Relaxed structures: Mn2AlP3

In Mn2AlP3 at 9 GPa, every Al atom was replaced by Ga, In or Tl. Each began in the structure of Mn2AlP3, and the atoms and the lattice relaxed at 9 GPa within its symmetry.

Mn2GaP3 (P-6m2), at 9 GPa, spin-polarized, relaxed in PBEsol (VASP):
{"group": "P-6m2", "cell": {"a": 3.56, "c": 7.018}, "sites": [["Ga", "1f", "2/3", "1/3", 0.5], ["Mn", "2i", "2/3", "1/3", 0.1707], ["P", "1a", 0, 0, 0], ["P", "2h", "1/3", "2/3", 0.2755]]}

Mn2InP3 (P-6m2), at 9 GPa, relaxed in PBEsol (VASP):
{"group": "P-6m2", "cell": {"a": 3.58, "c": 7.497}, "sites": [["In", "1f", "2/3", "1/3", 0.5], ["Mn", "2i", "2/3", "1/3", 0.1588], ["P", "1a", 0, 0, 0], ["P", "2h", "1/3", "2/3", 0.2501]]}

Mn2TlP3 (P-6m2), at 9 GPa, spin-polarized, relaxed in PBEsol (VASP):
{"group": "P-6m2", "cell": {"a": 3.081, "c": 10.422}, "sites": [["Mn", "2i", "2/3", "1/3", 0.1326], ["P", "1a", 0, 0, 0], ["P", "2h", "1/3", "2/3", 0.2657], ["Tl", "1f", "2/3", "1/3", 0.5]]}
